Relaxed structures from a DFT study of the Si vacancy at the C core of the basal 90° Shockley partial in SiC (P63mc)

They can include metastable forms and reference structures, such as a clean host or a free molecule. Learned potentials proposed many of the starting structures, and made any amorphous part.

The defect in the dipole's cell (C448Si447, charge +1, net moment 1 μB), relaxed in r2SCAN:
895
Lattice="19.5527 -20.1928 -1.5565 17.7566 20.1928 1.5522 0 0 12.3107" pbc="T T T"
C 17.573 -17.965 -0.012
Si 19.36 -17.34 -0.008
C 19.449 -15.448 -0.01
Si 15.934 -14.792 -0.01
Si 21.235 -14.822 -0.012
C 15.966 -12.901 -0.01
C 21.28 -12.922 -0.015
Si 14.202 -12.269 -0.009
Si 19.508 -12.287 -0.012
Si 24.853 -12.324 -0.027
C 14.202 -10.394 -0.009
C 19.52 -10.396 -0.012
C 24.867 -10.412 -0.018
Si 12.427 -9.78 -0.007
Si 17.741 -9.764 -0.01
Si 23.085 -9.762 -0.015
Si 28.431 -9.776 -0.022
C 12.41 -7.902 -0.01
C 17.722 -7.872 -0.009
C 23.078 -7.851 -0.012
C 28.442 -7.845 -0.012
Si 8.885 -7.331 -0.019
Si 14.173 -7.278 -0.007
Si 19.492 -7.241 -0.01
Si 24.86 -7.205 -0.011
Si 30.233 -7.216 -0.02
C 8.889 -5.473 -0.032
C 14.132 -5.401 -0.005
C 19.439 -5.351 -0.01
C 24.832 -5.292 -0.006
C 30.261 -5.297 -0.022
Si 5.417 -4.788 -0.007
Si 10.629 -4.828 -0.009
Si 15.879 -4.748 -0.008
Si 21.205 -4.708 -0.011
Si 32.08 -4.695 -0.011
Si 26.621 -4.624 0.029
C 10.614 -2.961 -0.007
C 5.512 -2.879 -0.008
C 15.778 -2.856 -0.006
C 21.091 -2.812 -0.015
C 32.163 -2.788 -0.014
Si 13.994 -2.256 -0.004
Si 3.796 -2.229 0.019
Si 8.917 -2.247 0.014
Si 19.272 -2.198 -0.01
Si 24.645 -2.117 0.01
Si 30.374 -2.11 -0.028
C 13.788 -0.369 0.008
C 19.063 -0.312 -0.009
C 36.01 -0.304 -0.003
Si 11.972 0.225 0.03
C 26.566 -2.688 0.09
C 4.099 -0.341 0.055
Si 5.99 0.262 0.131
Si 27.171 0.539 0.37
Si 9.299 0.005 1.249
Si 25.081 0.537 1.401
C 8.943 1.982 1.369
C 20.224 -17.98 1.533
Si 22.026 -17.362 1.536
C 22.113 -15.468 1.526
C 16.801 -15.431 1.528
Si 23.912 -14.853 1.516
Si 18.577 -14.806 1.527
C 13.323 -12.877 1.531
C 18.619 -12.911 1.526
C 23.951 -12.945 1.515
Si 16.853 -12.278 1.527
Si 22.175 -12.296 1.522
C 11.547 -10.4 1.532
C 16.858 -10.395 1.528
C 22.19 -10.398 1.524
C 27.538 -10.427 1.515
Si 9.772 -9.795 1.532
Si 15.083 -9.772 1.53
Si 20.408 -9.762 1.527
Si 25.76 -9.764 1.52
C 9.763 -7.927 1.525
C 15.063 -7.889 1.53
C 20.393 -7.863 1.528
C 25.763 -7.842 1.526
Si 11.526 -7.305 1.53
Si 16.825 -7.255 1.53
Si 22.169 -7.229 1.527
Si 27.549 -7.197 1.531
C 6.249 -5.446 1.534
C 11.501 -5.434 1.531
C 16.774 -5.369 1.531
C 22.122 -5.334 1.528
C 27.558 -5.276 1.545
Si 8.023 -4.885 1.502
Si 13.244 -4.782 1.532
Si 18.53 -4.726 1.529
Si 23.895 -4.679 1.531
Si 29.385 -4.662 1.532
C 8.046 -3.056 1.461
C 13.17 -2.895 1.537
C 18.416 -2.833 1.529
C 23.779 -2.784 1.533
C 29.455 -2.764 1.533
Si 11.404 -2.309 1.534
Si 16.614 -2.218 1.535
Si 21.944 -2.176 1.529
Si 33.115 -2.176 1.529
C 11.125 -0.438 1.546
C 1.356 -0.316 1.547
C 16.392 -0.332 1.546
C 21.698 -0.292 1.526
C 33.358 -0.282 1.502
Si 19.9 0.329 1.533
Si 35.157 0.336 1.526
Si 29.924 0.394 1.525
C 14.381 2.171 1.533
C 19.729 2.222 1.535
C 24.911 2.389 1.55
Si 10.726 2.701 1.488
Si 5.158 2.793 1.549
Si 16.158 2.819 1.533
Si 21.473 2.868 1.536
Si 31.853 2.896 1.545
C 10.67 4.612 1.512
C 5.24 4.686 1.529
C 16.067 4.709 1.533
C 21.398 4.753 1.543
C 31.917 4.783 1.545
Si 7.054 5.264 1.488
Si 12.458 5.291 1.526
Si 17.84 5.355 1.537
C 7.078 7.195 1.512
C 12.436 7.203 1.532
C 17.797 7.251 1.541
C 28.424 7.33 1.547
Si 10.649 7.831 1.526
Si 16.012 7.866 1.539
Si 21.343 7.893 1.546
C 10.655 9.752 1.534
C 16.006 9.761 1.542
C 21.331 9.774 1.546
C 26.644 9.79 1.547
Si 14.228 10.394 1.54
Si 19.56 10.401 1.546
Si 24.869 10.397 1.548
C 14.251 12.301 1.545
C 19.576 12.294 1.549
C 24.868 12.27 1.548
Si 16.039 12.927 1.548
C 2.895 -2.864 1.55
Si 6.367 -2.356 1.573
Si 27.662 -2.095 1.606
Si 3.166 0.304 1.564
Si 14.569 0.28 1.567
C 3.341 2.192 1.551
C 30.08 2.29 1.559
Si 26.662 2.995 1.602
C 26.664 4.852 1.575
Si 23.149 5.409 1.551
Si 28.424 5.464 1.55
C 23.12 7.29 1.55
Si 26.651 7.926 1.553
Si 21.351 12.909 1.551
C 16.096 14.822 1.552
C 21.398 14.798 1.554
Si 17.891 15.45 1.556
C 18.005 17.347 1.562
Si 16.254 17.993 1.557
C 28.155 -0.24 1.737
C 6.749 -0.527 1.804
C 8.253 -0.564 2.618
Si 8.79 -2.383 2.99
Si 24.687 -2.121 3.042
C 30.818 -0.251 3.016
C 24.415 -0.237 2.998
Si 22.561 0.361 3.044
Si 7.923 2.681 2.959
C 7.951 4.608 3.009
Si 9.753 5.255 3.048
C 17.568 -17.964 3.066
Si 19.355 -17.34 3.068
C 19.446 -15.448 3.066
Si 15.944 -14.779 3.068
Si 21.233 -14.821 3.063
C 15.973 -12.894 3.068
C 21.279 -12.921 3.061
Si 14.205 -12.272 3.071
Si 19.507 -12.287 3.065
Si 24.852 -12.317 3.051
C 14.204 -10.397 3.07
C 19.519 -10.396 3.066
C 24.867 -10.407 3.059
Si 12.429 -9.785 3.069
Si 17.74 -9.765 3.068
Si 23.084 -9.76 3.063
Si 28.43 -9.774 3.059
C 12.414 -7.912 3.065
C 17.72 -7.873 3.069
C 23.078 -7.85 3.065
C 28.441 -7.844 3.071
Si 8.882 -7.337 3.067
Si 14.173 -7.279 3.067
Si 19.49 -7.242 3.067
Si 24.86 -7.206 3.065
Si 30.233 -7.215 3.073
C 8.878 -5.48 3.056
C 14.132 -5.402 3.067
C 19.437 -5.352 3.068
C 24.834 -5.295 3.066
C 30.263 -5.297 3.083
Si 5.404 -4.814 3.087
Si 10.617 -4.827 3.066
Si 15.876 -4.745 3.069
Si 21.203 -4.71 3.067
Si 32.087 -4.702 3.075
Si 26.624 -4.626 3.074
C 5.485 -2.935 3.107
C 10.569 -2.933 3.069
C 15.771 -2.851 3.072
C 21.084 -2.817 3.066
C 32.183 -2.806 3.08
C 26.575 -2.692 3.077
Si 3.776 -2.245 3.099
Si 13.98 -2.249 3.08
Si 19.269 -2.199 3.068
Si 30.412 -2.115 3.071
C 13.684 -0.369 3.119
C 3.965 -0.348 3.118
C 19.05 -0.314 3.064
C 36.003 -0.303 3.075
Si 0.504 0.321 3.092
Si 17.252 0.311 3.073
Si 32.56 0.36 3.053
C 6.051 2.124 3.069
C 11.649 2.105 3.061
C 17.073 2.204 3.069
C 22.357 2.249 3.077
C 32.706 2.256 3.078
C 27.525 2.379 3.148
Si 13.448 2.774 3.071
Si 18.829 2.845 3.07
Si 24.073 2.933 3.099
Si 34.478 2.872 3.077
Si 29.274 3.002 3.094
C 13.371 4.669 3.067
C 18.742 4.732 3.075
C 24.031 4.807 3.101
C 29.298 4.855 3.085
Si 15.155 5.33 3.072
Si 20.503 5.377 3.08
Si 31.067 5.441 3.084
Si 25.783 5.452 3.109
C 9.755 7.185 3.064
C 15.119 7.233 3.076
C 20.464 7.267 3.083
C 25.77 7.32 3.095
Si 7.976 7.843 3.057
Si 13.33 7.849 3.073
Si 18.684 7.88 3.08
Si 23.995 7.912 3.089
Si 29.308 7.927 3.086
C 13.329 9.756 3.077
C 18.673 9.768 3.082
C 23.984 9.781 3.086
Si 11.55 10.406 3.075
Si 16.898 10.398 3.081
Si 22.211 10.397 3.086
C 11.567 12.332 3.082
C 16.919 12.297 3.085
C 22.215 12.278 3.089
Si 13.365 12.944 3.082
Si 18.7 12.92 3.088
Si 23.986 12.876 3.086
C 13.411 14.845 3.086
C 18.756 14.811 3.093
Si 20.54 15.433 3.096
Si 15.221 15.464 3.09
C 15.328 17.363 3.092
Si 18.912 17.98 3.099
Si 5.751 0.241 3.172
Si 11.794 0.213 3.156
Si 27.875 0.566 3.442
Si 8.314 0.207 4.358
Si 29.968 0.541 4.473
C 8.785 2.069 4.499
C 20.218 -17.978 4.606
Si 22.016 -17.355 4.606
C 22.111 -15.463 4.6
C 16.8 -15.433 4.607
Si 18.577 -14.808 4.606
Si 23.909 -14.844 4.588
C 13.32 -12.884 4.61
C 18.619 -12.912 4.605
C 23.95 -12.94 4.591
Si 16.853 -12.279 4.607
Si 22.174 -12.295 4.599
C 11.549 -10.4 4.609
C 16.858 -10.395 4.608
C 22.19 -10.396 4.602
C 27.536 -10.426 4.596
Si 9.772 -9.8 4.611
Si 15.082 -9.771 4.608
Si 20.408 -9.761 4.604
Si 25.759 -9.762 4.599
C 9.764 -7.934 4.606
C 15.061 -7.886 4.608
C 20.394 -7.861 4.606
C 25.761 -7.839 4.605
Si 11.528 -7.316 4.601
Si 16.824 -7.255 4.607
Si 22.172 -7.226 4.605
Si 27.544 -7.188 4.61
C 6.253 -5.456 4.619
C 11.507 -5.452 4.595
C 16.773 -5.369 4.607
C 22.129 -5.328 4.605
C 27.536 -5.252 4.624
Si 8.017 -4.871 4.594
Si 13.249 -4.795 4.608
Si 18.529 -4.726 4.607
Si 23.907 -4.672 4.604
Si 29.34 -4.611 4.608
C 8.046 -3.014 4.567
C 2.888 -2.861 4.638
C 13.179 -2.913 4.611
C 18.415 -2.833 4.607
C 23.814 -2.769 4.596
C 29.338 -2.636 4.605
Si 11.411 -2.364 4.633
Si 6.367 -2.295 4.643
Si 16.616 -2.217 4.609
Si 21.956 -2.174 4.598
Si 33.127 -2.177 4.611
C 1.354 -0.316 4.646
C 16.407 -0.331 4.608
C 21.701 -0.293 4.573
C 33.36 -0.284 4.608
Si 14.595 0.285 4.616
Si 19.902 0.329 4.591
Si 35.157 0.337 4.618
Si 25.122 0.388 4.598
C 3.356 2.19 4.635
C 14.397 2.177 4.601
C 19.725 2.222 4.607
C 24.959 2.287 4.631
C 30.138 2.392 4.623
Si 10.678 2.676 4.579
Si 5.185 2.786 4.625
Si 16.165 2.823 4.606
Si 21.467 2.868 4.612
Si 31.887 2.939 4.619
C 10.65 4.606 4.595
C 5.248 4.684 4.609
C 16.072 4.712 4.61
C 21.395 4.755 4.619
C 31.937 4.812 4.621
Si 7.057 5.281 4.574
Si 12.45 5.288 4.603
Si 17.843 5.357 4.614
Si 23.142 5.422 4.627
Si 28.425 5.453 4.634
C 7.078 7.206 4.595
C 12.433 7.205 4.61
C 17.8 7.252 4.618
C 23.116 7.298 4.628
C 28.425 7.323 4.627
Si 10.65 7.842 4.604
Si 16.014 7.868 4.615
Si 21.34 7.895 4.624
Si 26.651 7.923 4.632
C 10.655 9.759 4.612
C 16.006 9.763 4.619
C 21.328 9.773 4.625
C 26.644 9.786 4.625
Si 14.228 10.398 4.617
Si 19.557 10.399 4.623
Si 24.868 10.393 4.626
C 14.25 12.306 4.621
C 19.57 12.29 4.627
C 24.865 12.265 4.625
Si 16.04 12.928 4.624
Si 21.344 12.902 4.629
C 16.096 14.823 4.629
C 21.386 14.785 4.635
Si 17.891 15.451 4.633
C 18.006 17.351 4.638
Si 16.252 17.993 4.633
Si 27.382 -2.067 4.673
C 6.564 -0.398 4.725
Si 3.166 0.302 4.671
Si 26.668 2.977 4.676
C 26.662 4.839 4.651
C 11 -0.535 4.827
C 26.896 -0.233 4.799
C 9.459 -0.554 5.568
Si 8.978 -2.377 6.018
C 17.572 -17.965 6.143
Si 19.358 -17.34 6.147
C 19.448 -15.448 6.145
Si 15.934 -14.793 6.145
Si 21.234 -14.821 6.141
C 15.967 -12.902 6.145
C 21.28 -12.921 6.14
Si 14.203 -12.27 6.146
Si 19.508 -12.286 6.143
Si 24.85 -12.32 6.132
C 14.203 -10.396 6.147
C 19.519 -10.395 6.143
C 24.866 -10.409 6.138
Si 12.428 -9.783 6.149
Si 17.741 -9.764 6.145
Si 23.084 -9.76 6.141
Si 28.431 -9.774 6.136
C 12.41 -7.907 6.148
C 17.721 -7.872 6.145
C 23.078 -7.85 6.144
C 28.441 -7.844 6.144
Si 8.881 -7.34 6.144
Si 14.172 -7.279 6.148
Si 19.491 -7.241 6.144
Si 24.859 -7.204 6.144
Si 30.234 -7.215 6.137
C 8.888 -5.485 6.131
C 14.132 -5.401 6.15
C 19.44 -5.351 6.144
C 24.832 -5.292 6.15
C 30.261 -5.297 6.134
Si 15.878 -4.748 6.148
Si 21.206 -4.708 6.143
Si 32.081 -4.694 6.145
C 15.779 -2.856 6.149
C 21.092 -2.812 6.139
C 32.163 -2.788 6.141
Si 19.275 -2.198 6.142
Si 30.375 -2.111 6.127
C 19.07 -0.312 6.139
C 24.237 -0.262 6.101
C 30.641 -0.218 6.08
Si 17.263 0.312 6.143
Si 22.494 0.352 6.124
Si 32.494 0.371 6.126
C 11.69 2.119 6.117
C 17.077 2.204 6.145
C 22.348 2.248 6.147
Si 7.941 2.725 6.075
Si 13.473 2.794 6.131
Si 18.833 2.843 6.148
C 7.954 4.635 6.117
C 13.383 4.684 6.141
Si 9.757 5.276 6.128
Si 15.164 5.338 6.147
C 9.757 7.198 6.142
Si 7.976 7.847 6.14
Si 13.334 7.854 6.148
Si 10.647 -4.881 6.151
Si 5.408 -4.803 6.156
Si 26.621 -4.624 6.184
C 10.654 -3.051 6.159
C 5.49 -2.914 6.169
C 26.566 -2.688 6.245
Si 13.995 -2.253 6.151
Si 3.784 -2.233 6.183
Si 24.646 -2.117 6.165
C 13.79 -0.365 6.16
C 4.039 -0.339 6.24
C 36.008 -0.304 6.153
Si 11.992 0.228 6.194
Si 0.491 0.324 6.171
C 6.083 2.151 6.183
C 32.694 2.257 6.156
C 27.513 2.357 6.227
Si 24.067 2.938 6.153
Si 34.474 2.869 6.159
Si 29.266 2.95 6.177
C 18.744 4.731 6.153
C 24.028 4.808 6.159
C 29.291 4.825 6.171
Si 20.504 5.377 6.158
Si 25.783 5.449 6.183
Si 31.06 5.429 6.162
C 15.124 7.238 6.153
C 20.465 7.267 6.162
C 25.77 7.318 6.172
Si 18.685 7.88 6.159
Si 23.995 7.91 6.168
Si 29.309 7.928 6.164
C 13.332 9.758 6.154
C 18.672 9.768 6.162
C 23.984 9.779 6.166
Si 11.553 10.404 6.154
Si 16.898 10.398 6.16
Si 22.211 10.395 6.165
C 11.573 12.321 6.161
C 16.918 12.297 6.164
C 22.215 12.276 6.167
Si 13.368 12.942 6.163
Si 18.698 12.92 6.167
Si 23.988 12.87 6.167
C 13.418 14.842 6.168
C 18.753 14.811 6.172
Si 20.536 15.433 6.176
Si 15.224 15.463 6.169
C 15.336 17.362 6.173
Si 18.908 17.981 6.184
Si 5.903 0.262 6.288
Si 27.17 0.539 6.525
Si 9.414 0.233 7.406
C 8.091 -2.961 7.593
Si 25.08 0.537 7.557
C 8.967 2.099 7.559
Si 10.764 2.764 7.641
C 20.219 -17.979 7.69
Si 22.019 -17.357 7.69
C 22.11 -15.465 7.682
C 16.801 -15.431 7.683
Si 23.907 -14.85 7.673
Si 18.577 -14.806 7.682
C 13.323 -12.876 7.686
C 18.62 -12.911 7.682
C 23.948 -12.945 7.673
Si 16.853 -12.279 7.683
Si 22.173 -12.296 7.678
C 11.547 -10.399 7.69
C 16.858 -10.395 7.683
C 22.19 -10.398 7.68
C 27.539 -10.428 7.674
Si 9.771 -9.793 7.692
Si 15.083 -9.772 7.686
Si 20.407 -9.762 7.682
Si 25.76 -9.765 7.677
C 9.762 -7.923 7.689
C 15.063 -7.889 7.685
C 20.392 -7.863 7.683
C 25.763 -7.842 7.682
Si 11.53 -7.314 7.695
Si 16.826 -7.256 7.685
Si 22.169 -7.229 7.683
Si 27.549 -7.197 7.687
C 11.51 -5.451 7.7
C 6.266 -5.428 7.693
C 16.777 -5.371 7.685
C 22.122 -5.334 7.684
C 27.558 -5.276 7.7
Si 8.039 -4.837 7.654
Si 13.247 -4.783 7.689
Si 18.533 -4.727 7.683
Si 23.895 -4.679 7.686
Si 29.385 -4.662 7.687
C 2.889 -2.865 7.714
C 13.175 -2.892 7.694
C 18.422 -2.834 7.682
C 23.78 -2.784 7.688
C 29.455 -2.764 7.689
Si 6.376 -2.335 7.706
Si 11.407 -2.306 7.682
Si 16.625 -2.218 7.685
Si 21.944 -2.176 7.684
Si 33.115 -2.176 7.685
C 11.171 -0.417 7.722
C 1.338 -0.315 7.715
C 16.428 -0.331 7.686
C 21.698 -0.293 7.68
C 33.358 -0.282 7.658
Si 3.134 0.31 7.728
Si 14.628 0.287 7.69
Si 19.902 0.329 7.686
Si 35.156 0.336 7.682
Si 29.924 0.394 7.68
C 3.328 2.198 7.702
C 14.402 2.179 7.676
C 19.729 2.222 7.689
C 30.08 2.29 7.715
C 24.911 2.389 7.705
Si 5.14 2.815 7.681
Si 16.171 2.826 7.683
Si 21.473 2.868 7.691
Si 31.854 2.896 7.701
C 5.235 4.701 7.683
C 10.689 4.653 7.667
C 16.074 4.714 7.687
C 21.398 4.754 7.699
C 31.917 4.783 7.7
C 26.664 4.852 7.731
Si 7.049 5.281 7.659
Si 12.474 5.313 7.679
Si 17.844 5.359 7.692
Si 23.149 5.409 7.707
Si 28.425 5.464 7.706
C 7.078 7.204 7.681
C 12.443 7.218 7.687
C 17.8 7.253 7.697
C 23.12 7.29 7.707
C 28.425 7.331 7.702
Si 10.652 7.84 7.685
Si 16.015 7.87 7.694
Si 21.343 7.893 7.702
Si 26.651 7.924 7.71
C 10.655 9.757 7.693
C 16.007 9.763 7.698
C 21.33 9.772 7.704
C 26.643 9.788 7.705
Si 14.228 10.396 7.697
Si 19.558 10.399 7.702
Si 24.867 10.393 7.705
C 14.25 12.302 7.702
C 19.573 12.291 7.705
C 24.866 12.264 7.705
Si 16.039 12.927 7.704
Si 21.347 12.904 7.706
C 16.095 14.822 7.709
C 21.39 14.789 7.712
Si 17.89 15.45 7.712
C 18.004 17.347 7.72
Si 16.253 17.993 7.713
Si 27.662 -2.095 7.762
Si 26.662 2.995 7.758
C 6.727 -0.498 7.929
C 28.155 -0.24 7.892
C 8.22 -0.396 8.76
Si 7.891 2.649 9.078
C 17.568 -17.964 9.223
Si 19.355 -17.339 9.227
C 19.445 -15.447 9.223
Si 15.944 -14.779 9.224
Si 21.231 -14.821 9.22
C 15.973 -12.894 9.223
C 21.278 -12.921 9.218
Si 14.205 -12.271 9.226
Si 19.506 -12.287 9.221
Si 24.853 -12.324 9.209
C 14.204 -10.397 9.226
C 19.519 -10.396 9.222
C 24.868 -10.412 9.215
Si 12.43 -9.784 9.228
Si 17.74 -9.765 9.223
Si 23.085 -9.762 9.219
Si 28.431 -9.776 9.216
C 12.416 -7.911 9.229
C 17.721 -7.873 9.224
C 23.078 -7.851 9.221
C 28.442 -7.845 9.226
Si 8.881 -7.312 9.224
Si 14.175 -7.279 9.224
Si 19.491 -7.243 9.223
Si 24.86 -7.206 9.221
Si 30.234 -7.216 9.229
C 8.877 -5.437 9.215
C 14.137 -5.402 9.223
C 19.438 -5.353 9.224
C 24.834 -5.295 9.222
C 30.263 -5.297 9.239
Si 5.415 -4.8 9.24
Si 10.621 -4.809 9.218
Si 15.882 -4.748 9.224
Si 21.204 -4.71 9.223
Si 32.087 -4.702 9.231
Si 26.624 -4.626 9.229
C 10.578 -2.913 9.216
C 15.786 -2.855 9.225
C 21.086 -2.817 9.222
C 32.182 -2.806 9.236
C 26.574 -2.692 9.233
Si 8.83 -2.29 9.151
Si 14.004 -2.25 9.228
Si 19.272 -2.2 9.223
Si 24.686 -2.121 9.197
Si 30.412 -2.115 9.226
C 13.8 -0.363 9.231
C 19.056 -0.315 9.22
C 30.818 -0.251 9.171
C 35.997 -0.302 9.235
C 24.413 -0.237 9.154
Si 11.974 0.234 9.229
Si 17.262 0.311 9.227
Si 22.558 0.361 9.2
Si 32.56 0.36 9.209
C 6.011 2.149 9.192
C 11.705 2.116 9.185
C 17.077 2.204 9.224
C 22.356 2.249 9.233
C 32.706 2.256 9.233
Si 13.49 2.791 9.216
Si 18.832 2.845 9.226
Si 34.478 2.872 9.233
Si 29.274 3.002 9.25
C 7.956 4.576 9.19
C 13.387 4.679 9.219
C 18.744 4.733 9.231
C 29.298 4.856 9.24
Si 9.754 5.246 9.203
Si 15.167 5.338 9.228
Si 20.504 5.378 9.236
Si 31.067 5.441 9.239
C 9.754 7.177 9.222
C 15.123 7.237 9.232
C 20.465 7.268 9.24
Si 7.976 7.843 9.221
Si 13.332 7.85 9.23
Si 18.685 7.881 9.237
Si 23.995 7.912 9.246
Si 29.308 7.927 9.242
C 13.33 9.756 9.236
C 18.673 9.769 9.24
C 23.985 9.782 9.244
Si 11.551 10.406 9.233
Si 16.899 10.399 9.238
Si 22.214 10.4 9.243
C 11.567 12.331 9.239
C 16.919 12.297 9.242
C 22.222 12.285 9.245
Si 13.365 12.944 9.239
Si 18.7 12.92 9.245
Si 23.995 12.886 9.243
C 13.411 14.845 9.242
Si 15.22 15.464 9.246
C 15.327 17.364 9.249
C 5.507 -2.914 9.252
Si 3.782 -2.246 9.252
C 3.969 -0.346 9.283
Si 0.495 0.323 9.255
Si 5.726 0.283 9.263
C 27.525 2.379 9.304
Si 24.072 2.933 9.255
C 24.031 4.806 9.257
Si 25.783 5.451 9.265
C 25.77 7.32 9.252
C 18.755 14.811 9.251
Si 20.538 15.432 9.253
Si 18.906 17.98 9.26
Si 27.875 0.566 9.598
C 7.991 0.332 10.159
Si 29.968 0.541 10.628
C 8.597 1.686 10.596
Si 23.909 -14.853 10.749
C 23.949 -12.947 10.747
C 27.538 -10.432 10.749
C 8.097 -2.889 10.749
C 21.698 -0.293 10.731
Si 10.761 2.619 10.708
C 10.637 4.552 10.74
Si 7.056 5.258 10.738
C 20.221 -17.978 10.764
Si 22.021 -17.356 10.768
C 22.11 -15.465 10.757
C 16.799 -15.433 10.763
Si 18.577 -14.807 10.763
C 13.32 -12.883 10.765
C 18.619 -12.912 10.761
Si 16.853 -12.278 10.763
Si 22.174 -12.297 10.755
C 11.547 -10.399 10.766
C 16.858 -10.395 10.763
C 22.19 -10.398 10.758
Si 9.773 -9.793 10.764
Si 15.083 -9.77 10.764
Si 20.408 -9.762 10.76
Si 25.761 -9.766 10.754
C 9.765 -7.923 10.756
C 15.063 -7.886 10.764
C 20.394 -7.861 10.761
C 25.762 -7.841 10.76
Si 11.527 -7.3 10.76
Si 16.826 -7.255 10.763
Si 22.172 -7.226 10.76
Si 27.545 -7.188 10.765
C 6.276 -5.421 10.772
C 11.503 -5.425 10.756
C 16.776 -5.37 10.764
C 22.128 -5.328 10.761
C 27.536 -5.252 10.779
Si 8.039 -4.803 10.76
Si 13.255 -4.792 10.762
Si 18.531 -4.727 10.763
Si 23.907 -4.673 10.76
Si 29.339 -4.611 10.764
C 2.894 -2.858 10.79
C 13.191 -2.917 10.761
C 18.419 -2.834 10.763
C 23.813 -2.769 10.752
C 29.338 -2.636 10.761
Si 6.398 -2.257 10.762
Si 11.422 -2.339 10.764
Si 16.622 -2.219 10.766
Si 21.955 -2.174 10.754
Si 33.125 -2.177 10.767
Si 27.381 -2.067 10.828
C 11.369 -0.507 10.785
C 1.36 -0.315 10.803
C 6.775 -0.284 10.793
C 16.421 -0.332 10.769
C 33.358 -0.283 10.764
Si 3.172 0.306 10.833
Si 14.618 0.284 10.774
Si 19.899 0.328 10.751
Si 35.153 0.337 10.776
Si 25.121 0.387 10.753
C 3.349 2.191 10.789
C 14.406 2.176 10.759
C 19.724 2.221 10.765
C 24.958 2.287 10.787
C 30.138 2.393 10.778
Si 5.169 2.786 10.778
Si 16.173 2.823 10.764
Si 21.466 2.868 10.769
Si 31.887 2.939 10.775
Si 26.668 2.977 10.831
C 5.244 4.679 10.766
C 16.075 4.712 10.766
C 21.395 4.755 10.775
C 26.662 4.839 10.806
C 31.937 4.812 10.776
Si 12.457 5.269 10.756
Si 17.845 5.358 10.771
Si 23.142 5.422 10.784
Si 28.424 5.454 10.789
C 7.078 7.19 10.753
C 12.428 7.19 10.764
C 17.8 7.253 10.775
C 23.116 7.299 10.784
C 28.424 7.324 10.783
Si 10.647 7.831 10.762
Si 16.015 7.869 10.772
Si 21.341 7.898 10.78
Si 26.651 7.925 10.788
C 10.655 9.751 10.769
C 16.007 9.763 10.776
C 21.33 9.777 10.781
C 26.643 9.788 10.782
Si 14.228 10.397 10.774
Si 19.559 10.402 10.78
Si 24.87 10.4 10.782
C 14.25 12.304 10.778
C 19.575 12.293 10.783
C 24.869 12.276 10.782
Si 16.039 12.928 10.781
Si 21.35 12.908 10.785
C 16.095 14.823 10.785
C 21.396 14.793 10.79
Si 17.89 15.451 10.789
C 18.003 17.351 10.797
Si 16.249 17.994 10.79
C 26.895 -0.234 10.954
C 30.64 -0.218 12.235
Si 7.909 2.59 12.219
C 7.96 4.555 12.245
C 24.237 -0.262 12.257
Si 0.494 0.324 12.327
Si 17.251 0.31 12.312
Si 22.494 0.352 12.281
Si 32.493 0.371 12.282
C 6.059 2.135 12.343
C 11.689 2.1 12.275
C 17.072 2.203 12.307
C 22.348 2.248 12.303
C 32.694 2.257 12.312
Si 13.478 2.784 12.289
Si 18.831 2.842 12.307
Si 24.067 2.938 12.308
Si 34.474 2.869 12.315
Si 29.266 2.95 12.332
C 13.379 4.671 12.297
C 18.743 4.73 12.31
C 24.028 4.808 12.315
C 29.291 4.825 12.326
Si 9.748 5.23 12.282
Si 15.162 5.333 12.303
Si 20.503 5.376 12.314
Si 25.783 5.449 12.338
Si 31.06 5.43 12.317
C 9.754 7.168 12.294
C 15.121 7.233 12.308
C 20.464 7.267 12.317
C 25.769 7.319 12.328
Si 7.977 7.838 12.292
Si 13.329 7.843 12.305
Si 18.684 7.881 12.315
Si 23.995 7.913 12.323
Si 29.308 7.929 12.32
C 13.331 9.75 12.309
C 18.673 9.769 12.317
C 23.985 9.783 12.32
Si 11.553 10.4 12.309
Si 16.899 10.398 12.316
Si 22.215 10.403 12.32
C 11.573 12.319 12.315
C 16.92 12.297 12.319
C 22.225 12.289 12.322
Si 13.367 12.941 12.318
Si 18.701 12.921 12.322
Si 24 12.891 12.322
C 13.417 14.842 12.324
C 18.756 14.813 12.327
Si 20.539 15.436 12.331
Si 15.223 15.463 12.325
C 15.334 17.362 12.329
Si 18.911 17.981 12.339
C 27.514 2.357 12.382
